Relaxed surfaces of Ba2IrO5 (Pnma)

Miller indices refer to the conventional cell with roughly a = 7.5 Å, b = 5.8 Å, c = 11.7 Å. A slab's termination, or an adsorbate's site, needn't be the most stable one. Unless it was free, the lattice is the bulk crystal's, which may come from another functional.

A (001) slab with H2O added as an adsorbate (16 Ba, 2 H, 8 Ir and 41 O atoms), relaxed in r2SCAN with the first 20 atoms held:
67
Lattice="5.6843 7.348 0 -5.6843 7.348 0 0 0 26.4927" pbc="T T F"
Ba 1.414 3.984 6.825
Ba 1.414 11.332 6.825
O -1.428 3.698 6.867
O -1.429 11.045 6.869
O -2.771 5.996 7.701
O -0.084 5.993 7.702
O 2.914 5.997 7.702
O -0.084 13.341 7.7
O -4.274 9.004 8.08
O 1.408 9.003 8.08
Ba -1.427 8.45 8.196
Ba 4.257 8.451 8.196
Ir -1.428 4.887 8.366
Ir -1.429 12.236 8.366
O -2.879 3.734 9.169
O 0.011 3.728 9.175
O 2.804 3.738 9.172
O 0.012 11.077 9.175
Ir 1.413 2.423 9.849
Ir 1.413 9.77 9.848
Ba -4.27 6.17 10.007
Ba 1.414 6.168 10.014
O 4.258 5.85 10.082
O -1.427 5.85 10.082
O 0.032 1.304 10.436
O -2.882 8.659 10.432
O 0.029 8.653 10.434
O 2.8 8.653 10.43
O 1.412 3.431 11.448
O 1.415 10.773 11.45
Ba -1.431 3.562 11.573
Ba -1.424 10.91 11.568
Ba -1.428 7.229 12.416
Ba 4.251 7.236 12.411
O -4.261 7.101 12.539
O 1.381 7.124 12.56
O 2.793 4.997 13.54
O 0.026 12.332 13.544
O -2.889 4.974 13.567
O 0.028 4.979 13.566
O -1.428 2.18 13.894
O -1.411 9.515 13.912
Ba 1.41 2.497 13.976
Ba 1.417 9.838 13.995
Ir -4.274 6.096 14.139
Ir 1.409 6.101 14.152
O 0.018 0.069 14.799
O -2.872 7.396 14.826
O 2.814 7.413 14.802
O -0.006 7.369 14.875
Ir -1.435 8.558 15.621
Ir 4.26 8.567 15.608
Ba -1.43 4.793 15.813
Ba -1.435 12.134 15.781
O 1.438 5.315 15.908
O 1.388 12.675 15.907
O -0.085 2.327 16.276
O -0.105 9.647 16.32
O -2.772 9.671 16.279
O 2.917 9.674 16.278
O 4.265 7.371 17.104
O -1.511 7.37 17.165
Ba 1.485 7.649 17.239
Ba -4.292 7.655 17.182
H -0.971 7.972 18.449
O -0.418 8.269 19.265
H -0.563 9.215 19.341

A (001) slab with H2O added as an adsorbate (16 Ba, 2 H, 8 Ir and 41 O atoms), relaxed in r2SCAN with the first 20 atoms held:
67
Lattice="5.6843 7.348 0 -5.6843 7.348 0 0 0 26.4927" pbc="T T F"
Ba 1.414 3.984 6.825
Ba 1.414 11.332 6.825
O -1.428 3.698 6.867
O -1.429 11.045 6.869
O -2.771 5.996 7.701
O -0.084 5.993 7.702
O 2.914 5.997 7.702
O -0.084 13.341 7.7
O -4.274 9.004 8.08
O 1.408 9.003 8.08
Ba -1.427 8.45 8.196
Ba 4.257 8.451 8.196
Ir -1.428 4.887 8.366
Ir -1.429 12.236 8.366
O -2.879 3.734 9.169
O 0.011 3.728 9.175
O 2.804 3.738 9.172
O 0.012 11.077 9.175
Ir 1.413 2.423 9.849
Ir 1.413 9.77 9.848
Ba -4.27 6.167 10.009
Ba 1.417 6.162 10.018
O -1.428 5.848 10.084
O 4.259 5.852 10.082
O 0.029 1.303 10.429
O -2.883 8.655 10.424
O 0.03 8.651 10.427
O 2.801 8.655 10.428
O 1.411 3.418 11.454
O 1.413 10.767 11.453
Ba -1.431 3.57 11.57
Ba -1.426 10.916 11.565
Ba -1.44 7.26 12.408
Ba 4.273 7.274 12.408
O -4.273 7.166 12.54
O 1.378 7.202 12.547
O 2.812 5.059 13.438
O -2.895 5.015 13.506
O 0.042 5.014 13.51
O 0.026 12.372 13.511
O -1.399 9.526 13.912
O -1.421 2.218 13.96
Ba 1.403 2.535 14.013
Ba 1.42 9.862 14.005
Ir -4.273 6.128 14.117
Ir 1.425 6.131 14.092
O 0.022 0.079 14.825
O -2.87 7.405 14.821
O 2.809 7.431 14.798
O 0.016 7.345 14.893
Ir -1.43 8.566 15.635
Ir 4.242 8.559 15.652
Ba -1.473 4.821 15.789
O 1.531 5.244 15.816
Ba -1.403 12.127 15.757
O 1.413 12.662 15.871
O 2.896 9.641 16.331
O -2.776 9.682 16.273
O -0.079 9.651 16.306
O -0.093 2.304 16.361
O 4.238 7.331 17.109
O -1.467 7.394 17.131
H 1.009 4.71 17.229
Ba -4.264 7.629 17.177
Ba 1.38 7.588 17.207
H 0.278 3.593 17.924
O 0.495 4.528 18.064

A (001) slab with H2O added as an adsorbate (16 Ba, 2 H, 8 Ir and 41 O atoms), relaxed in r2SCAN with the first 20 atoms held:
67
Lattice="5.6843 7.348 0 -5.6843 7.348 0 0 0 26.4927" pbc="T T F"
Ba 1.414 3.984 6.825
Ba 1.414 11.332 6.825
O -1.428 3.698 6.867
O -1.429 11.045 6.869
O -2.771 5.996 7.701
O -0.084 5.993 7.702
O 2.914 5.997 7.702
O -0.084 13.341 7.7
O -4.274 9.004 8.08
O 1.408 9.003 8.08
Ba -1.427 8.45 8.196
Ba 4.257 8.451 8.196
Ir -1.428 4.887 8.366
Ir -1.429 12.236 8.366
O -2.879 3.734 9.169
O 0.011 3.728 9.175
O 2.804 3.738 9.172
O 0.012 11.077 9.175
Ir 1.413 2.423 9.849
Ir 1.413 9.77 9.848
Ba -4.269 6.168 10.008
Ba 1.414 6.167 10.017
O 4.258 5.85 10.082
O -1.427 5.85 10.082
O 0.032 1.304 10.436
O -2.882 8.659 10.431
O 0.03 8.653 10.434
O 2.8 8.654 10.429
O 1.412 3.431 11.448
O 1.415 10.772 11.451
Ba -1.432 3.563 11.574
Ba -1.426 10.91 11.57
Ba -1.424 7.231 12.418
Ba 4.255 7.237 12.413
O -4.259 7.097 12.535
O 1.389 7.122 12.559
O 2.796 4.994 13.543
O -2.885 4.974 13.569
O 0.031 4.983 13.568
O 0.029 12.333 13.55
O -1.426 2.18 13.894
O -1.406 9.521 13.915
Ba 1.41 2.501 13.977
Ba 1.417 9.841 13.995
Ir -4.27 6.098 14.139
Ir 1.414 6.103 14.153
O 0.025 0.072 14.797
O -2.866 7.403 14.813
O 2.821 7.409 14.803
O 0.002 7.378 14.87
Ir -1.434 8.558 15.62
Ir 4.26 8.567 15.608
Ba -1.426 4.792 15.816
Ba -1.432 12.132 15.786
O 1.44 5.32 15.909
O 1.395 12.681 15.907
O -0.085 2.329 16.276
O -0.105 9.646 16.329
O -2.773 9.669 16.279
O 2.918 9.673 16.278
O 4.27 7.371 17.103
O -1.511 7.359 17.152
Ba -4.292 7.658 17.183
Ba 1.481 7.654 17.239
H -0.986 7.97 18.464
O -0.436 8.293 19.265
H -0.554 9.246 19.259

A (001) slab with H2O added as an adsorbate (16 Ba, 2 H, 8 Ir and 41 O atoms), relaxed in r2SCAN with the first 20 atoms held:
67
Lattice="5.6843 7.348 0 -5.6843 7.348 0 0 0 26.4927" pbc="T T F"
Ba 1.414 3.984 6.825
Ba 1.414 11.332 6.825
O -1.428 3.698 6.867
O -1.429 11.045 6.869
O -2.771 5.996 7.701
O -0.084 5.993 7.702
O 2.914 5.997 7.702
O -0.084 13.341 7.7
O -4.274 9.004 8.08
O 1.408 9.003 8.08
Ba -1.427 8.45 8.196
Ba 4.257 8.451 8.196
Ir -1.428 4.887 8.366
Ir -1.429 12.236 8.366
O -2.879 3.734 9.169
O 0.011 3.728 9.175
O 2.804 3.738 9.172
O 0.012 11.077 9.175
Ir 1.413 2.423 9.849
Ir 1.413 9.77 9.848
Ba -4.271 6.167 10.013
Ba 1.415 6.167 10.008
O -1.427 5.849 10.083
O 4.258 5.853 10.081
O 0.029 1.305 10.433
O -2.884 8.656 10.428
O 0.03 8.651 10.432
O 2.8 8.654 10.431
O 1.411 3.427 11.451
O 1.416 10.772 11.451
Ba -1.429 3.565 11.576
Ba -1.427 10.91 11.572
Ba -1.433 7.239 12.419
Ba 4.259 7.25 12.415
O -4.281 7.136 12.541
O 1.378 7.12 12.546
O -2.89 5.004 13.527
O 2.814 5.019 13.52
O 0.03 12.34 13.532
O 0.047 4.971 13.579
O -1.418 2.192 13.936
O -1.407 9.513 13.899
Ba 1.406 2.501 13.991
Ba 1.419 9.856 13.998
Ir -4.277 6.11 14.127
Ir 1.422 6.109 14.132
O 0.002 0.049 14.823
O -2.884 7.41 14.82
O 2.792 7.444 14.794
O 0.006 7.356 14.868
Ir -1.432 8.566 15.625
Ir 4.243 8.552 15.637
Ba -1.476 4.816 15.824
Ba -1.409 12.124 15.789
O 1.518 5.305 15.896
O 1.415 12.665 15.888
O -0.078 2.289 16.331
O -2.775 9.683 16.267
O -0.08 9.66 16.288
O 2.912 9.659 16.317
O 4.232 7.345 17.112
O -1.463 7.398 17.128
Ba -4.256 7.636 17.183
Ba 1.389 7.631 17.214
H 0.984 4.607 17.304
H 0.199 3.433 17.818
O 0.443 4.336 18.09

A (001) slab with NH3 added as an adsorbate (16 Ba, 3 H, 8 Ir, 1 N and 40 O atoms), relaxed in r2SCAN with the first 20 atoms held:
68
Lattice="5.6843 7.348 0 -5.6843 7.348 0 0 0 26.4927" pbc="T T F"
Ba 1.414 3.984 6.825
Ba 1.414 11.332 6.825
O -1.428 3.698 6.867
O -1.429 11.045 6.869
O -2.771 5.996 7.701
O -0.084 5.993 7.702
O 2.914 5.997 7.702
O -0.084 13.341 7.7
O -4.274 9.004 8.08
O 1.408 9.003 8.08
Ba -1.427 8.45 8.196
Ba 4.257 8.451 8.196
Ir -1.428 4.887 8.366
Ir -1.429 12.236 8.366
O -2.879 3.734 9.169
O 0.011 3.728 9.175
O 2.804 3.738 9.172
O 0.012 11.077 9.175
Ir 1.413 2.423 9.849
Ir 1.413 9.77 9.848
Ba -4.268 6.167 10.015
Ba 1.414 6.168 10.008
O 4.258 5.849 10.082
O -1.428 5.851 10.082
O 0.032 1.301 10.434
O -2.881 8.658 10.428
O 0.03 8.654 10.438
O 2.801 8.656 10.429
O 1.415 10.777 11.448
O 1.412 3.423 11.453
Ba -1.428 3.564 11.572
Ba -1.433 10.91 11.57
Ba -1.428 7.239 12.42
Ba 4.262 7.241 12.409
O 1.417 7.108 12.535
O -4.237 7.126 12.556
O 0.028 4.988 13.549
O 2.799 4.98 13.547
O 0.031 12.348 13.533
O -2.887 4.981 13.564
O -1.43 2.182 13.898
O -1.444 9.527 13.933
Ba 1.416 2.497 13.998
Ba 1.413 9.849 13.98
Ir -4.269 6.104 14.147
Ir 1.415 6.1 14.132
O 0.016 0.072 14.797
O 0.024 7.419 14.806
O 2.816 7.403 14.807
O -2.853 7.373 14.869
Ir -1.422 8.554 15.64
Ir 4.257 8.566 15.61
Ba -1.431 4.79 15.797
Ba -1.426 12.123 15.774
O 1.414 5.325 15.898
O 1.38 12.663 15.903
O -0.093 2.33 16.283
O -2.761 9.645 16.335
O -0.083 9.667 16.301
O 2.911 9.67 16.276
O 4.255 7.37 17.108
O -1.357 7.359 17.154
Ba -4.324 7.652 17.217
Ba 1.44 7.651 17.156
H -1.933 8.141 18.743
N -2.571 8.427 19.507
H -2.488 9.433 19.591
H -2.217 8.03 20.369

A (001) slab with NH3 added as an adsorbate (16 Ba, 3 H, 8 Ir, 1 N and 40 O atoms), relaxed in r2SCAN with the first 20 atoms held:
68
Lattice="5.6843 7.348 0 -5.6843 7.348 0 0 0 26.4927" pbc="T T F"
Ba 1.414 3.984 6.825
Ba 1.414 11.332 6.825
O -1.428 3.698 6.867
O -1.429 11.045 6.869
O -2.771 5.996 7.701
O -0.084 5.993 7.702
O 2.914 5.997 7.702
O -0.084 13.341 7.7
O -4.274 9.004 8.08
O 1.408 9.003 8.08
Ba -1.427 8.45 8.196
Ba 4.257 8.451 8.196
Ir -1.428 4.887 8.366
Ir -1.429 12.236 8.366
O -2.879 3.734 9.169
O 0.011 3.728 9.175
O 2.804 3.738 9.172
O 0.012 11.077 9.175
Ir 1.413 2.423 9.849
Ir 1.413 9.77 9.848
Ba -4.268 6.168 10.016
Ba 1.413 6.169 10.008
O 4.258 5.85 10.082
O -1.428 5.851 10.082
O 0.032 1.302 10.434
O -2.882 8.657 10.427
O 0.03 8.654 10.438
O 2.801 8.656 10.428
O 1.416 10.776 11.448
O 1.413 3.423 11.452
Ba -1.428 3.565 11.573
Ba -1.433 10.912 11.571
Ba -1.429 7.239 12.421
Ba 4.259 7.241 12.411
O 1.416 7.107 12.536
O -4.24 7.127 12.556
O 2.8 4.982 13.547
O 0.032 12.348 13.534
O -2.886 4.984 13.564
O 0.029 4.985 13.551
O -1.429 2.181 13.899
O -1.444 9.526 13.929
Ba 1.417 2.497 13.999
Ba 1.413 9.853 13.983
Ir -4.269 6.105 14.148
Ir 1.415 6.1 14.133
O 0.014 0.069 14.8
O 0.023 7.414 14.81
O 2.814 7.405 14.808
O -2.856 7.376 14.867
Ir -1.423 8.555 15.638
Ir 4.257 8.567 15.612
Ba -1.431 4.791 15.797
Ba -1.424 12.128 15.775
O 1.418 5.324 15.898
O 1.382 12.662 15.902
O -0.092 2.329 16.284
O -2.76 9.647 16.331
O -0.084 9.668 16.299
O 2.912 9.671 16.279
O -1.357 7.361 17.149
O 4.254 7.372 17.11
Ba 1.438 7.649 17.16
Ba -4.322 7.655 17.223
H -1.909 8.172 18.728
N -2.555 8.496 19.47
H -2.486 9.506 19.499
H -2.212 8.15 20.358

A (001) slab (16 Ba, 8 Ir and 40 O atoms), relaxed in r2SCAN with the first 20 atoms held:
64
Lattice="5.6843 7.348 0 -5.6843 7.348 0 0 0 26.4927" pbc="T T F"
Ba 1.414 3.984 6.825
Ba 1.414 11.332 6.825
O -1.428 3.698 6.867
O -1.429 11.045 6.869
O -2.771 5.996 7.701
O -0.084 5.993 7.702
O 2.914 5.997 7.702
O -0.084 13.341 7.7
O -4.274 9.004 8.08
O 1.408 9.003 8.08
Ba -1.427 8.45 8.196
Ba 4.257 8.451 8.196
Ir -1.428 4.887 8.366
Ir -1.429 12.236 8.366
O -2.879 3.734 9.169
O 0.011 3.728 9.175
O 2.804 3.738 9.172
O 0.012 11.077 9.175
Ir 1.413 2.423 9.849
Ir 1.413 9.77 9.848
Ba -4.27 6.168 10.011
Ba 1.414 6.168 10.012
O -1.428 5.85 10.082
O 4.258 5.85 10.082
O 0.031 1.304 10.435
O -2.883 8.657 10.43
O 0.03 8.653 10.436
O 2.8 8.655 10.43
O 1.413 3.427 11.45
O 1.415 10.776 11.449
Ba -1.431 3.562 11.572
Ba -1.429 10.911 11.572
Ba -1.429 7.238 12.419
Ba 4.256 7.238 12.418
O -4.267 7.106 12.544
O 1.416 7.111 12.544
O 0.03 4.984 13.549
O -2.886 4.98 13.559
O 2.8 4.985 13.553
O 0.03 12.331 13.55
O -1.429 2.177 13.913
O -1.43 9.525 13.915
Ba 1.413 2.499 13.985
Ba 1.411 9.844 13.985
Ir -4.271 6.098 14.141
Ir 1.413 6.099 14.14
O 0.016 0.062 14.813
O -2.871 7.397 14.826
O 0.017 7.405 14.818
O 2.811 7.403 14.825
Ir -1.431 8.559 15.63
Ir 4.255 8.562 15.627
Ba -1.429 4.781 15.793
Ba -1.431 12.123 15.789
O 1.408 5.324 15.905
O 1.401 12.673 15.908
O -0.085 2.32 16.294
O -2.774 9.666 16.296
O -0.087 9.663 16.296
O 2.912 9.668 16.292
O -1.426 7.368 17.126
O 4.26 7.37 17.125
Ba -4.276 7.654 17.169
Ba 1.415 7.652 17.167

A (001) slab with CO added as an adsorbate (8 Ba, 1 C, 4 Ir and 21 O atoms, net moment 2 μB), relaxed in r2SCAN with the first 21 atoms held:
34
Lattice="5.6843 0 0 0 7.348 0 0 0 26.4927" pbc="T T F"
Ba 1.421 3.972 6.824
O 4.263 3.693 6.865
O 2.921 5.99 7.696
O 5.606 5.99 7.696
O 1.421 1.641 8.091
Ba 4.263 1.105 8.203
Ir 4.263 4.885 8.363
O 0.026 3.728 9.169
O 2.816 3.728 9.169
Ir 1.421 2.423 9.853
Ba 1.421 6.161 10.011
O 4.263 5.853 10.077
O 0.037 1.31 10.445
O 2.805 1.31 10.445
O 1.421 3.436 11.45
Ba 4.263 3.564 11.575
Ba 4.263 7.238 12.418
O 1.421 7.11 12.543
O 0.037 4.984 13.548
O 2.805 4.984 13.548
O 4.263 2.179 13.916
Ba 1.43 2.496 13.97
Ir 1.436 6.111 14.171
O 3.024 7.181 14.894
O 0.186 0.119 15.029
Ir 4.277 1.238 15.615
Ba 4.225 4.683 15.699
O 1.431 5.236 15.898
O 2.797 2.243 16.264
O 5.399 2.399 16.925
Ba 1.696 0.132 17.257
O 4.46 0.529 17.592
C 5.094 1.653 17.988
O 5.482 1.856 19.119

A (001) slab with CO added as an adsorbate (8 Ba, 1 C, 4 Ir and 21 O atoms), relaxed in r2SCAN with the first 21 atoms held:
34
Lattice="5.6843 0 0 0 7.348 0 0 0 26.4927" pbc="T T F"
Ba 1.421 3.972 6.824
O 4.263 3.693 6.865
O 2.921 5.99 7.696
O 5.606 5.99 7.696
O 1.421 1.641 8.091
Ba 4.263 1.105 8.203
Ir 4.263 4.885 8.363
O 0.026 3.728 9.169
O 2.816 3.728 9.169
Ir 1.421 2.423 9.853
Ba 1.421 6.161 10.011
O 4.263 5.853 10.077
O 0.037 1.31 10.445
O 2.805 1.31 10.445
O 1.421 3.436 11.45
Ba 4.263 3.564 11.575
Ba 4.263 7.238 12.418
O 1.421 7.11 12.543
O 0.037 4.984 13.548
O 2.805 4.984 13.548
O 4.263 2.179 13.916
Ba 1.393 2.492 13.976
Ir 1.414 6.091 14.163
O 0.073 0.057 14.86
O 2.899 7.313 14.894
Ir 4.23 1.226 15.568
Ba 4.194 4.662 15.783
O 1.415 5.301 15.908
O 2.808 2.337 16.218
O 5.503 2.288 16.376
Ba 1.409 0.367 17.227
O 4.191 7.253 17.442
C 4.233 0.362 18.647
O 5.168 0.627 19.359

A (001) slab with CO added as an adsorbate (8 Ba, 1 C, 4 Ir and 21 O atoms), relaxed in r2SCAN with the first 21 atoms held:
34
Lattice="5.6843 0 0 0 7.348 0 0 0 26.4927" pbc="T T F"
Ba 1.421 3.972 6.824
O 4.263 3.693 6.865
O 2.921 5.99 7.696
O 5.606 5.99 7.696
O 1.421 1.641 8.091
Ba 4.263 1.105 8.203
Ir 4.263 4.885 8.363
O 0.026 3.728 9.169
O 2.816 3.728 9.169
Ir 1.421 2.423 9.853
Ba 1.421 6.161 10.011
O 4.263 5.853 10.077
O 0.037 1.31 10.445
O 2.805 1.31 10.445
O 1.421 3.436 11.45
Ba 4.263 3.564 11.575
Ba 4.263 7.238 12.418
O 1.421 7.11 12.543
O 0.037 4.984 13.548
O 2.805 4.984 13.548
O 4.263 2.179 13.916
Ba 1.423 2.487 13.985
Ir 1.42 6.097 14.142
O 0.016 0.048 14.817
O 2.816 0.056 14.824
Ir 4.265 1.204 15.617
Ba 4.265 4.775 15.799
O 1.422 5.315 15.899
O 2.934 2.309 16.305
O 5.605 2.304 16.294
O 4.267 7.342 17.118
Ba 1.425 0.308 17.22
C 3.827 1.115 19.189
O 4.869 1.374 19.561

A (001) slab with CO added as an adsorbate (8 Ba, 1 C, 4 Ir and 21 O atoms), relaxed in r2SCAN with the first 21 atoms held:
34
Lattice="5.6843 0 0 0 7.348 0 0 0 26.4927" pbc="T T F"
Ba 1.421 3.972 6.824
O 4.263 3.693 6.865
O 2.921 5.99 7.696
O 5.606 5.99 7.696
O 1.421 1.641 8.091
Ba 4.263 1.105 8.203
Ir 4.263 4.885 8.363
O 0.026 3.728 9.169
O 2.816 3.728 9.169
Ir 1.421 2.423 9.853
Ba 1.421 6.161 10.011
O 4.263 5.853 10.077
O 0.037 1.31 10.445
O 2.805 1.31 10.445
O 1.421 3.436 11.45
Ba 4.263 3.564 11.575
Ba 4.263 7.238 12.418
O 1.421 7.11 12.543
O 0.037 4.984 13.548
O 2.805 4.984 13.548
O 4.263 2.179 13.916
Ba 1.416 2.489 13.981
Ir 1.421 6.094 14.139
O 2.82 0.048 14.826
O 0.025 0.056 14.828
Ir 4.263 1.209 15.625
Ba 4.262 4.792 15.81
O 1.416 5.312 15.901
O 2.902 2.317 16.278
O 5.594 2.317 16.306
O 4.258 0.035 17.131
Ba 1.413 0.283 17.188
C 3.106 3.405 18.535
O 2.551 2.658 19.182

A (001) slab (8 Ba, 4 Ir and 20 O atoms), relaxed in r2SCAN+rVV10:
32
Lattice="5.6618 0 0 0 7.2895 0 0 0 26.4415" pbc="T T F"
O 4.246 3.653 8.095
Ba 1.415 3.923 8.059
O 2.903 5.948 8.922
O 5.59 5.948 8.922
O 1.415 1.594 9.35
Ba 4.246 1.093 9.454
Ir 4.246 4.848 9.59
O 0.023 3.691 10.394
O 2.808 3.691 10.394
Ir 1.415 2.404 11.098
Ba 1.415 6.112 11.247
O 4.246 5.824 11.297
O 0.032 1.302 11.705
O 2.799 1.302 11.705
O 1.415 3.446 12.674
Ba 4.246 3.543 12.803
Ba 4.246 7.188 13.639
O 1.415 7.09 13.767
O 0.032 4.947 14.736
O 2.799 4.947 14.736
O 4.246 2.18 15.144
Ba 1.415 2.467 15.194
Ir 1.415 6.049 15.344
O 0.023 0.046 16.047
O 2.808 0.046 16.047
Ir 4.246 1.204 16.852
Ba 4.246 4.738 16.987
O 1.415 5.239 17.092
O 2.903 2.304 17.519
O 5.59 2.304 17.519
O 4.246 0.008 18.347
Ba 1.415 0.279 18.383

A (101) slab (16 Ba, 8 Ir and 40 O atoms), relaxed in r2SCAN+rVV10:
64
Lattice="5.6618 0 0 0 13.6054 0 0 0 27.3697" pbc="T T F"
O 0.023 13.321 8.005
O 2.808 13.321 8.005
Ba 4.246 6.229 8.291
O 1.415 6.41 8.265
Ba 4.246 1.822 9.013
Ir 1.415 13.428 9.179
O 1.415 1.692 9.278
O 4.246 8.765 9.301
Ba 1.415 8.858 9.389
Ba 4.246 11.539 9.404
O 0.007 4.338 9.455
O 2.824 4.338 9.455
O 1.415 11.438 9.463
Ir 1.415 5.44 9.943
O 2.853 6.802 10.561
O 5.64 6.802 10.561
O 2.853 13.481 10.682
O 5.64 13.481 10.682
Ir 4.246 8.116 11.158
O 4.246 1.998 11.697
O 1.415 4.857 11.736
O 2.879 9.28 11.663
O 5.614 9.28 11.663
Ba 4.246 4.609 11.869
Ba 1.415 2.094 12.039
Ir 4.246 0.094 12.114
Ba 1.415 11.646 12.099
O 4.246 11.798 12.245
O 4.246 7.273 12.907
Ba 1.415 7.403 13.117
O 2.87 0.256 13.368
O 5.622 0.256 13.368
O 0.039 3.648 14.003
O 2.792 3.648 14.003
Ba 4.246 10.105 14.253
O 1.415 10.237 14.464
O 1.415 5.711 15.125
Ba 4.246 1.81 15.331
Ir 1.415 3.81 15.256
Ba 4.246 5.864 15.271
Ba 1.415 12.9 15.502
O 4.246 12.652 15.635
O 1.415 1.906 15.673
O 0.048 8.23 15.708
O 2.783 8.23 15.708
Ir 1.415 9.393 16.212
O 0.022 4.028 16.689
O 2.809 4.028 16.689
O 0.022 10.707 16.81
O 2.809 10.707 16.81
Ir 4.246 12.07 17.428
O 4.246 6.071 17.907
O 2.838 13.171 17.916
O 5.655 13.171 17.916
Ba 1.415 5.97 17.966
Ba 4.246 8.651 17.981
O 4.246 2.212 18.093
O 1.415 8.745 18.069
Ir 4.246 4.081 18.191
Ba 1.415 2.082 18.357
O 4.246 11.099 19.106
Ba 1.415 11.28 19.08
O 2.854 4.188 19.365
O 5.639 4.188 19.365

A (001) slab (16 Ba, 8 Ir and 40 O atoms), relaxed in r2SCAN+rVV10 with the first 36 atoms held:
64
Lattice="5.6618 0 0 0 7.2895 0 0 0 37.9294" pbc="T T F"
O 1.415 3.487 12.637
Ba 4.246 3.534 12.798
Ba 4.246 7.179 13.644
O 1.415 7.131 13.804
O 0.046 4.959 14.713
O 2.785 4.959 14.713
O 4.246 2.156 15.104
Ba 1.415 2.453 15.179
Ir 1.415 6.055 15.35
O 0 0 16.093
O 2.831 0 16.093
Ir 4.246 1.234 16.836
Ba 4.246 4.836 17.006
O 1.415 5.134 17.082
O 2.876 2.331 17.473
O 5.616 2.331 17.473
O 4.246 0.158 18.381
Ba 1.415 0.111 18.542
Ba 1.415 3.755 19.388
O 4.246 3.803 19.548
O 2.876 5.976 20.457
O 5.616 5.976 20.457
O 1.415 1.489 20.848
Ba 4.246 1.192 20.923
Ir 4.246 4.879 21.094
O 0 3.645 21.837
O 2.831 3.645 21.837
Ir 1.415 2.41 22.58
O 4.246 5.801 22.825
Ba 1.415 6.098 22.75
O 0.046 1.314 23.217
O 2.785 1.314 23.217
O 1.415 3.487 24.125
Ba 4.246 3.534 24.285
Ba 4.246 7.179 25.132
O 1.415 7.131 25.292
O 4.246 3.678 8.076
Ba 1.415 3.938 8.051
O 2.9 5.962 8.93
O 5.592 5.962 8.93
O 1.415 1.592 9.343
Ba 4.246 1.106 9.453
Ir 4.246 4.857 9.584
O 0.019 3.685 10.37
O 2.812 3.685 10.37
Ir 1.415 2.41 11.086
O 4.246 5.818 11.301
Ba 1.415 6.114 11.256
O 0.035 1.31 11.709
O 2.796 1.31 11.709
O 0.035 4.954 26.22
O 2.796 4.954 26.22
O 4.246 2.173 26.629
Ba 1.415 2.469 26.673
Ir 1.415 6.055 26.844
O 0.019 0.04 27.559
O 2.812 0.04 27.559
Ir 4.246 1.212 28.345
Ba 4.246 4.751 28.477
O 1.415 5.237 28.586
O 2.9 2.317 29
O 5.592 2.317 29
O 4.246 0.033 29.854
Ba 1.415 0.293 29.878

A (211) slab (32 Ba, 16 Ir and 80 O atoms, net moment 1.2 μB), relaxed in r2SCAN+rVV10 with the first 46 atoms held:
128
Lattice="12.8073 0 0 -5.0058 12.502 0 0 0 27.7113" pbc="T T F"
O 2.469 1.357 11.687
Ba 5.472 12.477 12.176
Ir 7.696 2.08 12.304
O 7.662 3.947 12.294
O 7.655 0.062 12.375
Ba 4.959 4.259 12.368
Ba 1.571 6.097 12.356
O -1.251 6.313 12.375
Ba 8.734 6.53 12.394
Ba 5.346 8.368 12.383
Ir 2.609 10.546 12.446
O 2.643 8.68 12.456
Ba 4.833 0.15 12.574
O 1.258 3.354 13.12
O -2.242 11.02 13.099
O 7.835 11.269 13.063
Ba 11.362 3.523 13.392
Ir -3.795 9.86 13.402
O 9.082 2.008 13.577
O 4.162 10.631 13.641
O 6.37 6.076 13.822
O 0.176 8.074 13.834
O 6.404 2.125 13.856
O -2.503 8.376 13.856
O 7.626 8.678 13.878
O 1.432 10.676 13.889
O 3.725 2.242 14.134
O 3.64 6.121 14.07
Ba 1.445 0.727 14.319
Ir -1.211 6.892 14.31
O 11.549 0.897 14.591
O -0.034 5.483 14.648
O 10.043 5.733 14.612
Ba 7.974 4.101 15.137
O 5.152 4.188 15.336
Ir 5.193 6.206 15.265
O 5.159 8.072 15.255
Ba 2.456 8.385 15.329
Ba -0.932 10.223 15.317
O -3.754 10.439 15.336
Ba 2.843 12.493 15.344
O 5.146 0.304 15.417
Ir 5.111 2.17 15.407
Ba 6.231 10.656 15.355
Ba 2.33 4.276 15.535
O 10.338 2.893 16.024
O -1.913 11.789 7.181
O 6.917 10.468 8.119
O 5.34 0.133 8.274
O 3.975 10.552 8.314
O 3.528 6.49 8.351
O 0.252 9.958 8.445
Ir -0.97 11.251 8.546
Ba 1.469 4.916 8.697
O -1.198 5.001 8.683
O -2.358 10.039 9.109
O 5.257 4.595 9.226
O 5.312 8.367 9.175
Ba 8.307 8.532 9.165
Ba 4.028 2.125 9.346
Ir 5.509 10.484 9.254
O 1.226 2.278 9.412
Ir 5.069 6.462 9.42
Ba 11.308 2.391 9.48
Ba 2.433 8.688 9.509
O 5.676 12.384 9.463
Ba 2.545 12.429 9.584
Ba 7.811 4.12 9.721
O 0.314 6.854 10.113
O -2.54 7.012 10.053
O -1.307 12.086 10.146
O 6.849 6.47 10.295
Ir -1.281 5.7 10.407
Ba -3.995 11.886 10.489
O 8.884 1.941 10.796
O 6.508 10.187 10.783
O 2.716 3.981 10.875
O 0.034 4.27 10.923
O 10.159 4.479 10.914
O 3.873 10.509 10.896
O 6.167 2.086 10.987
O 4.076 6.561 10.986
O 1.179 10.618 11.165
Ir 1.3 2.756 11.334
Ba -1.058 9.015 11.34
O -0.264 1.614 11.629
O 9.042 9.258 11.616
O 0.275 2.646 16.093
O -1.259 7.47 16.102
Ba 8.836 7.772 16.291
Ir 11.519 1.503 16.376
O 6.619 6.139 16.542
O 6.646 2.236 16.678
O 10.108 0.293 16.799
O 3.939 6.207 16.811
O 1.325 6.421 16.819
O 3.831 10.153 16.828
O 7.773 12.481 16.776
O 3.954 2.3 16.905
O -2.363 12.252 16.856
O 1.065 10.292 16.971
Ba -1.026 4.918 17.225
Ir -3.746 11.036 17.329
O 9.156 4.69 17.571
O 7.469 9.874 17.576
O -2.504 9.702 17.672
Ba 5.244 4.332 18.141
Ba 0.078 12.469 18.074
Ba 1.498 1.809 18.245
Ba 5.208 8.165 18.186
O 2.633 12.233 18.178
O 11.579 1.959 18.301
Ba 8.79 2.157 18.299
O 2.196 4.342 18.264
O 2.414 8.299 18.319
Ir 2.584 10.335 18.308
Ir 2.262 6.254 18.396
Ba -0.3 8.5 18.665
O 10.117 6.662 18.842
Ba 6.168 11.76 18.946
Ir 8.579 5.701 19.029
O -3.895 11.715 19.043
O 7.551 4.189 19.449
O 3.777 6.213 19.373
O 0.832 6.268 19.485
O 7.35 6.845 19.543
O 4.074 10.258 19.454
O 1.165 10.47 19.554
